Relaxed crystal structures

Na2SO3 (P-3), relaxed in r2SCAN:
{"group": "P-3", "cell": {"a": 5.45, "c": 6.051}, "sites": [["Na", "1a", 0, 0, 0], ["Na", "1b", 0, 0, 0.5], ["Na", "2d", "1/3", "2/3", 0.1598], ["S", "2d", "1/3", "2/3", 0.664], ["O", "6g", 0.1213, 0.3809, 0.7669]]}

K3Se2S (P-62m), relaxed in r2SCAN:
{"group": "P-62m", "cell": {"a": 8.749, "c": 6.021}, "sites": [["K", "3f", 0.3009, 0, 0], ["K", "3g", 0.6542, 0, 0.5], ["Se", "4h", "1/3", "2/3", 0.2007], ["S", "2e", 0, 0, 0.323]]}
